Relaxed structures from a DFT study of Al(C2H5)3 adsorbed on Al-terminated RuAl(100) precovered with 2.5 acac per nm²

They can include metastable forms and reference structures, such as a clean host or a free molecule. Learned potentials proposed many of the starting structures, and made any amorphous part.

A slab (Al73C26H43O8Ru54), relaxed in rev-vdW-DF2 with the first 72 atoms held:
204
Lattice="12.6974 0 0 0 12.6974 0 0 0 30" pbc="T T F"
Al 0 0 6
Al 4.233 0 6
Al 8.465 0 6
Al 2.116 2.116 6
Al 6.349 2.116 6
Al 10.581 2.116 6
Al 0 4.233 6
Al 4.233 4.233 6
Al 8.465 4.233 6
Al 2.116 6.349 6
Al 6.349 6.349 6
Al 10.581 6.349 6
Al 0 8.465 6
Al 4.233 8.465 6
Al 8.465 8.465 6
Al 2.116 10.581 6
Al 6.349 10.581 6
Al 10.581 10.581 6
Ru 2.116 0 7.496
Ru 6.349 0 7.496
Ru 10.581 0 7.496
Ru 0 2.116 7.496
Ru 4.233 2.116 7.496
Ru 8.465 2.116 7.496
Ru 2.116 4.233 7.496
Ru 6.349 4.233 7.496
Ru 10.581 4.233 7.496
Ru 0 6.349 7.496
Ru 4.233 6.349 7.496
Ru 8.465 6.349 7.496
Ru 2.116 8.465 7.496
Ru 6.349 8.465 7.496
Ru 10.581 8.465 7.496
Ru 0 10.581 7.496
Ru 4.233 10.581 7.496
Ru 8.465 10.581 7.496
Al 0 0 8.993
Al 4.233 0 8.993
Al 8.465 0 8.993
Al 2.116 2.116 8.993
Al 6.349 2.116 8.993
Al 10.581 2.116 8.993
Al 0 4.233 8.993
Al 4.233 4.233 8.993
Al 8.465 4.233 8.993
Al 2.116 6.349 8.993
Al 6.349 6.349 8.993
Al 10.581 6.349 8.993
Al 0 8.465 8.993
Al 4.233 8.465 8.993
Al 8.465 8.465 8.993
Al 2.116 10.581 8.993
Al 6.349 10.581 8.993
Al 10.581 10.581 8.993
Ru 2.116 0 10.489
Ru 6.349 0 10.489
Ru 10.581 0 10.489
Ru 0 2.116 10.489
Ru 4.233 2.116 10.489
Ru 8.465 2.116 10.489
Ru 2.116 4.233 10.489
Ru 6.349 4.233 10.489
Ru 10.581 4.233 10.489
Ru 0 6.349 10.489
Ru 4.233 6.349 10.489
Ru 8.465 6.349 10.489
Ru 2.116 8.465 10.489
Ru 6.349 8.465 10.489
Ru 10.581 8.465 10.489
Ru 0 10.581 10.489
Ru 4.233 10.581 10.489
Ru 8.465 10.581 10.489
Al 8.475 0.008 11.973
Al 12.695 0.01 11.988
Al 2.107 2.085 11.96
Al 6.359 2.123 11.957
Al 10.589 2.116 11.977
Al 4.251 4.25 11.957
Al 8.47 4.226 11.994
Al 12.666 4.22 11.97
Al 6.348 6.342 11.976
Al 10.568 6.34 11.96
Al 2.133 6.367 11.974
Al 0.011 8.479 11.956
Al 4.227 8.463 11.963
Al 8.458 8.461 11.954
Al 2.107 10.579 11.991
Al 6.344 10.573 11.96
Al 10.589 10.592 11.965
Al 4.229 12.691 11.957
Ru 2.101 4.213 13.418
Ru 2.098 0.001 13.545
Ru 4.215 2.143 13.468
Ru 8.468 2.108 13.535
Ru 6.345 4.251 13.546
Ru 0.015 6.332 13.467
Ru 4.235 6.337 13.537
Ru 8.447 6.329 13.542
Ru 6.347 8.436 13.518
Ru 2.113 8.457 13.546
Ru 10.582 8.49 13.478
Ru 4.209 10.58 13.529
Ru 8.481 10.602 13.517
Ru 12.691 10.607 13.544
Ru 6.374 12.693 13.514
Ru 10.587 12.676 13.535
Ru 0.039 2.134 13.553
Ru 10.592 4.238 13.565
Al 4.233 0.033 14.722
Al 6.326 2.126 14.738
Al 10.596 6.38 14.743
Al 8.479 8.47 14.735
Al 12.689 8.454 14.738
Al 6.351 10.564 14.743
Al 10.606 2.101 14.755
Al 4.175 4.244 14.843
Al 4.225 8.447 14.767
Al -0.001 0.014 14.947
Al 8.489 0.002 14.946
Al 2.139 2.13 14.938
Al 8.454 4.209 14.936
Al 2.109 6.289 14.924
Al 10.585 10.58 14.93
Al 0.05 4.262 14.982
Al 6.335 6.327 14.963
Al 2.085 10.581 14.951
O 2.431 2.373 16.71
O 0.54 4.611 16.678
O 10.437 10.526 16.736
O 12.694 0.032 16.777
O 8.424 4.166 16.772
C 1.707 5.428 16.828
O 6.45 6.306 16.806
O 2.036 10.663 16.787
O 8.406 12.632 16.763
C 3.242 3.339 17.165
C 2.946 4.693 17.179
H 4.972 2.045 17.269
H 4.587 11.288 17.367
H 0.559 7.151 17.524
H 3.732 5.319 17.621
H 6.761 8.797 17.609
C 2.5 11.415 17.737
C 8.861 4.809 17.799
C 1.417 6.533 17.843
C 7.214 6.721 17.762
C 0.592 0.351 17.87
C 4.474 2.826 17.873
H 10.95 4.388 17.944
H 2.284 7.2 17.983
C 10.505 10.835 17.977
C 8.684 12.588 18.015
H 0.105 2.398 18.096
H 5.197 3.624 18.101
C 8.341 6.038 18.244
C 3.889 11.096 18.207
H 12.498 10.144 18.292
C 1.792 12.464 18.323
C 6.81 8.022 18.397
H 3.977 10.025 18.441
H 7.798 1.789 18.458
H 9.896 3.087 18.52
C 10.02 4.179 18.512
C 9.679 11.788 18.602
H 11.562 1.267 18.705
C 12.646 1.453 18.652
H 6.784 0.396 18.848
H 4.165 2.345 18.819
H 1.119 6.074 18.822
H 5.792 7.931 18.811
H 11.239 8.991 18.767
C 11.512 10.06 18.78
C 7.821 0.771 18.881
H 8.838 6.481 19.109
H 4.196 11.694 19.074
H 2.245 0.233 19.198
H 7.496 8.348 19.188
H 10.149 4.552 19.534
H 1.489 3.807 19.574
H 0.364 1.56 19.66
H 11.625 6.495 19.723
H 3.729 8.313 19.703
H 9.806 11.898 19.679
H 11.584 10.399 19.821
H 8.155 0.804 19.925
H 3.661 4.924 20.288
H 2 10.001 20.488
C 1.855 3.76 20.611
H 2.372 2.79 20.727
C 3.321 8.262 20.73
C 11.684 6.441 20.822
Al 2.008 6.777 20.823
C 2.764 4.952 20.935
H 11.787 5.374 21.078
H 0.012 8.335 21.111
H 10.71 6.778 21.219
C 2.797 9.642 21.159
H 3.584 10.416 21.169
H 0.97 3.731 21.268
C 0.162 7.268 21.359
H 4.188 7.975 21.355
H 3.161 4.853 21.965
H 2.366 9.613 22.173
H 0.155 7.238 22.467

A slab (Al73C26H43O8Ru54), relaxed in rev-vdW-DF2 with the first 72 atoms held:
204
Lattice="12.6974 0 0 0 12.6974 0 0 0 35" pbc="T T F"
Al 0 0 6
Al 4.233 0 6
Al 8.465 0 6
Al 2.116 2.116 6
Al 6.349 2.116 6
Al 10.581 2.116 6
Al 0 4.233 6
Al 4.233 4.233 6
Al 8.465 4.233 6
Al 2.116 6.349 6
Al 6.349 6.349 6
Al 10.581 6.349 6
Al 0 8.465 6
Al 4.233 8.465 6
Al 8.465 8.465 6
Al 2.116 10.581 6
Al 6.349 10.581 6
Al 10.581 10.581 6
Ru 2.116 0 7.496
Ru 6.349 0 7.496
Ru 10.581 0 7.496
Ru 0 2.116 7.496
Ru 4.233 2.116 7.496
Ru 8.465 2.116 7.496
Ru 2.116 4.233 7.496
Ru 6.349 4.233 7.496
Ru 10.581 4.233 7.496
Ru 0 6.349 7.496
Ru 4.233 6.349 7.496
Ru 8.465 6.349 7.496
Ru 2.116 8.465 7.496
Ru 6.349 8.465 7.496
Ru 10.581 8.465 7.496
Ru 0 10.581 7.496
Ru 4.233 10.581 7.496
Ru 8.465 10.581 7.496
Al 0 0 8.993
Al 4.233 0 8.993
Al 8.465 0 8.993
Al 2.116 2.116 8.993
Al 6.349 2.116 8.993
Al 10.581 2.116 8.993
Al 0 4.233 8.993
Al 4.233 4.233 8.993
Al 8.465 4.233 8.993
Al 2.116 6.349 8.993
Al 6.349 6.349 8.993
Al 10.581 6.349 8.993
Al 0 8.465 8.993
Al 4.233 8.465 8.993
Al 8.465 8.465 8.993
Al 2.116 10.581 8.993
Al 6.349 10.581 8.993
Al 10.581 10.581 8.993
Ru 2.116 0 10.489
Ru 6.349 0 10.489
Ru 10.581 0 10.489
Ru 0 2.116 10.489
Ru 4.233 2.116 10.489
Ru 8.465 2.116 10.489
Ru 2.116 4.233 10.489
Ru 6.349 4.233 10.489
Ru 10.581 4.233 10.489
Ru 0 6.349 10.489
Ru 4.233 6.349 10.489
Ru 8.465 6.349 10.489
Ru 2.116 8.465 10.489
Ru 6.349 8.465 10.489
Ru 10.581 8.465 10.489
Ru 0 10.581 10.489
Ru 4.233 10.581 10.489
Ru 8.465 10.581 10.489
Al 10.582 10.576 11.948
Al 0 0.005 11.954
Al 8.464 0 11.953
Al 2.104 2.119 11.969
Al 6.381 2.126 11.955
Al 10.587 2.121 11.964
Al 8.449 4.242 11.967
Al 12.695 4.237 11.961
Al 4.23 4.268 11.97
Al 6.332 6.346 11.999
Al 10.576 6.349 11.975
Al 2.12 6.362 11.989
Al 4.236 8.449 12.008
Al 0.011 8.459 11.977
Al 8.461 8.459 11.974
Al 2.127 10.567 11.959
Al 6.342 10.572 11.96
Al 4.229 12.673 11.955
Ru 4.265 2.124 13.404
Ru 2.134 0.011 13.504
Ru 6.328 0.026 13.504
Ru 10.585 0.002 13.523
Ru 0.025 2.114 13.543
Ru 8.454 2.115 13.525
Ru 2.133 4.243 13.49
Ru 6.291 4.222 13.544
Ru 10.575 4.254 13.514
Ru 8.453 6.374 13.536
Ru 12.69 6.373 13.533
Ru 6.356 8.444 13.549
Ru 10.584 8.445 13.524
Ru 0.004 10.567 13.488
Ru 4.236 10.578 13.531
Ru 8.469 10.562 13.493
Ru 4.205 6.327 13.601
Ru 2.13 8.443 13.558
Al 0.023 4.251 14.742
Al 8.429 4.25 14.739
Al 6.354 10.587 14.74
Al 10.586 10.559 14.74
Al 8.444 12.68 14.745
Al 10.581 2.141 14.761
Al 2.119 10.583 14.75
Al 0.026 12.676 14.76
Al 4.226 0.052 14.861
Al 2.194 2.117 14.901
Al 6.341 2.139 14.934
Al 6.332 6.327 14.938
Al 10.569 6.358 14.934
Al 0.006 8.469 14.927
Al 8.484 8.464 14.944
Al 4.172 4.16 15.004
Al 2.081 6.34 14.98
Al 4.257 8.453 14.977
O 6.205 1.87 16.726
O 3.841 3.563 16.676
O 6.252 6.389 16.74
O 10.515 6.353 16.75
O 12.627 8.728 16.721
C 3.086 2.337 16.77
O 1.833 6.454 16.79
O 4.334 8.63 16.802
O 8.604 8.604 16.761
C 3.932 1.139 17.098
C 5.312 1.013 17.204
H 6.684 12.05 17.321
H 3.379 0.332 17.594
H 1.296 3.269 17.593
C 1.997 2.456 17.841
H 1.415 1.521 17.902
C 5.815 6.227 17.935
C 10.057 6.233 17.944
C 5.924 12.552 17.948
C 1.578 6.549 18.041
C 4.366 8.298 18.045
C 8.564 8.273 18.001
C 12.693 8.527 17.987
H 5.633 4.133 18.129
H 10.303 4.123 18.139
H 5.173 11.818 18.269
H 3.004 4.992 18.444
H 10.903 9.603 18.448
H 7.27 4.745 18.455
H 6.84 9.452 18.454
H 2.756 9.642 18.51
C 6.201 4.95 18.616
C 9.177 7.137 18.559
C 5.001 7.17 18.587
C 0.723 7.512 18.615
C 10.56 5.037 18.705
H 12.399 10.527 18.674
H 6.453 0.243 18.836
H 2.425 2.66 18.843
H 11.66 5.077 18.76
C 11.938 9.533 18.815
C 7.829 9.241 18.888
H 8.381 10.198 18.91
C 2.213 5.545 18.965
C 3.672 9.257 18.98
H 4.336 10.117 19.174
H 1.45 4.823 19.302
H 4.827 6.992 19.648
H 8.967 6.955 19.614
H 5.973 4.958 19.69
H 10.141 4.965 19.717
H 0.648 7.479 19.703
H 2.607 6.037 19.867
H 3.426 8.798 19.946
H 7.709 8.873 19.915
H 11.936 9.289 19.884
H 9.844 0.056 21.048
H 12.176 11.54 21.085
H 1.88 10.712 21.206
H 9.002 11.291 21.577
H 8.191 0.164 21.679
C 9.161 12.356 21.815
H 0.494 0.003 21.898
C 0.066 11.683 22.009
H 0.824 9.623 22.122
C 1.208 10.656 22.078
H 1.829 10.799 22.976
C 9.725 12.54 23.237
H 9.801 0.925 23.462
Al 11.516 11.757 23.539
H 9.011 12.153 23.985
H 12.301 9.996 25.187
C 12.08 11.075 25.308
H 0.366 11.52 25.55
H 10.128 10.812 26.279
C 11.104 11.281 26.477
H 10.91 12.35 26.659
H 11.482 10.857 27.421

A slab (Al73C26H43O8Ru54), relaxed in rev-vdW-DF2 with the first 72 atoms held:
204
Lattice="12.6974 0 0 0 12.6974 0 0 0 35" pbc="T T F"
Al 0 0 6
Al 4.233 0 6
Al 8.465 0 6
Al 2.116 2.116 6
Al 6.349 2.116 6
Al 10.581 2.116 6
Al 0 4.233 6
Al 4.233 4.233 6
Al 8.465 4.233 6
Al 2.116 6.349 6
Al 6.349 6.349 6
Al 10.581 6.349 6
Al 0 8.465 6
Al 4.233 8.465 6
Al 8.465 8.465 6
Al 2.116 10.581 6
Al 6.349 10.581 6
Al 10.581 10.581 6
Ru 2.116 0 7.496
Ru 6.349 0 7.496
Ru 10.581 0 7.496
Ru 0 2.116 7.496
Ru 4.233 2.116 7.496
Ru 8.465 2.116 7.496
Ru 2.116 4.233 7.496
Ru 6.349 4.233 7.496
Ru 10.581 4.233 7.496
Ru 0 6.349 7.496
Ru 4.233 6.349 7.496
Ru 8.465 6.349 7.496
Ru 2.116 8.465 7.496
Ru 6.349 8.465 7.496
Ru 10.581 8.465 7.496
Ru 0 10.581 7.496
Ru 4.233 10.581 7.496
Ru 8.465 10.581 7.496
Al 0 0 8.993
Al 4.233 0 8.993
Al 8.465 0 8.993
Al 2.116 2.116 8.993
Al 6.349 2.116 8.993
Al 10.581 2.116 8.993
Al 0 4.233 8.993
Al 4.233 4.233 8.993
Al 8.465 4.233 8.993
Al 2.116 6.349 8.993
Al 6.349 6.349 8.993
Al 10.581 6.349 8.993
Al 0 8.465 8.993
Al 4.233 8.465 8.993
Al 8.465 8.465 8.993
Al 2.116 10.581 8.993
Al 6.349 10.581 8.993
Al 10.581 10.581 8.993
Ru 2.116 0 10.489
Ru 6.349 0 10.489
Ru 10.581 0 10.489
Ru 0 2.116 10.489
Ru 4.233 2.116 10.489
Ru 8.465 2.116 10.489
Ru 2.116 4.233 10.489
Ru 6.349 4.233 10.489
Ru 10.581 4.233 10.489
Ru 0 6.349 10.489
Ru 4.233 6.349 10.489
Ru 8.465 6.349 10.489
Ru 2.116 8.465 10.489
Ru 6.349 8.465 10.489
Ru 10.581 8.465 10.489
Ru 0 10.581 10.489
Ru 4.233 10.581 10.489
Ru 8.465 10.581 10.489
Al 4.238 8.463 11.95
Al 0 0.011 11.983
Al 4.228 0.01 11.971
Al 8.474 0 11.965
Al 2.115 2.111 11.981
Al 6.341 2.124 11.984
Al 10.58 2.107 11.977
Al 0.015 4.226 11.961
Al 4.235 4.222 11.964
Al 8.454 4.235 11.959
Al 2.113 6.34 11.958
Al 6.354 6.338 11.975
Al 10.577 6.363 11.972
Al 8.472 8.458 11.966
Al 12.682 8.465 11.962
Al 2.112 10.59 11.951
Al 6.354 10.583 11.951
Al 10.587 10.583 11.965
Ru 2.121 0.018 13.538
Ru 6.338 0.021 13.517
Ru 8.454 2.113 13.532
Ru 2.11 4.203 13.514
Ru 6.342 4.229 13.54
Ru 10.602 4.24 13.456
Ru 12.677 6.334 13.535
Ru 4.251 6.35 13.52
Ru 8.46 6.369 13.537
Ru 6.367 8.446 13.517
Ru 2.116 8.462 13.505
Ru 0.001 10.607 13.514
Ru 4.24 10.597 13.487
Ru 8.473 10.556 13.495
Ru 10.601 0.035 13.563
Ru 4.228 2.091 13.555
Ru 12.695 2.115 13.553
Ru 10.554 8.436 13.569
Al 8.48 4.244 14.722
Al 2.118 6.324 14.739
Al 4.249 8.482 14.744
Al 12.686 8.479 14.739
Al 2.13 10.594 14.739
Al 6.366 10.584 14.735
Al 0.013 4.223 14.849
Al 4.222 4.218 14.756
Al 10.578 10.587 14.754
Al 8.463 12.675 14.758
Al 0.019 0.02 14.95
Al 2.101 2.103 14.948
Al 10.564 2.195 14.902
Al 6.362 6.343 14.936
Al 10.543 6.288 14.924
Al 4.232 12.686 14.927
Al 6.334 2.115 14.965
Al 8.442 8.459 14.952
O 2.073 2.077 16.785
O 6.375 2.064 16.821
O 10.597 2.511 16.755
O 10.672 5.87 16.756
O 6.273 6.437 16.753
O 8.366 8.47 16.773
O 4.394 12.603 16.759
O 0.033 12.688 16.782
C 11.833 5.504 17.222
H 12.583 7.53 17.256
H 4.508 10.045 17.288
C 12.271 4.167 17.381
C 5.266 12.034 17.539
C 11.479 2.971 17.559
C 6.876 1.273 17.726
H 0.281 10.216 17.692
H 1.07 6.31 17.838
C 0.006 6.586 17.811
C 0.725 12.296 17.805
C 2.391 1.488 17.883
H 8.738 2.294 17.948
H 0.516 4.112 17.937
C 6.708 6.261 17.95
C 8.532 8.001 17.956
C 6.445 12.658 17.98
H 4.288 2.428 18.071
C 4.87 10.698 18.104
H 5.979 4.276 18.196
H 10.541 8.662 18.197
C 1.805 0.295 18.351
C 0.247 11.024 18.448
C 7.775 6.964 18.527
C 7.944 1.879 18.588
H 5.688 10.198 18.639
H 11.328 1.186 18.739
C 3.422 2.199 18.712
C 5.954 5.233 18.745
H 11.886 11.128 18.741
H 7.022 12.105 18.724
H 4.894 5.532 18.808
H 12.368 6.772 18.849
C 9.596 8.69 18.765
H 4.014 10.833 18.79
C 11.654 2.228 18.851
H 9.331 9.755 18.883
H 3.01 3.163 19.06
H 12.693 2.262 19.204
H 7.519 2.718 19.164
H 8.377 1.154 19.29
H 0.843 10.734 19.323
H 2.226 12.585 19.271
H 3.747 1.615 19.582
H 11.029 2.71 19.625
H 8.024 6.7 19.556
H 6.353 5.094 19.758
H 9.745 8.241 19.754
H 12.348 8.879 20.613
C 12.444 8.691 21.695
H 12.602 7.608 21.821
H 1.84 9.285 21.836
H 11.467 8.922 22.149
H 0.722 10.587 22.144
C 0.879 9.507 22.338
Al 1.145 9.298 24.288
H 3.347 10.625 24.461
H 12.395 7.258 24.783
C 2.613 10.258 25.199
C 12.577 8.199 25.335
H 11.596 8.713 25.313
H 1.591 12.197 25.442
H 3.166 9.555 25.848
C 2.106 11.439 26.054
H 2.926 11.957 26.577
H 1.22 7.333 26.844
C 0.273 7.891 26.789
H 1.393 11.11 26.826
H 12.211 7.288 27.313
H 0.415 8.811 27.376
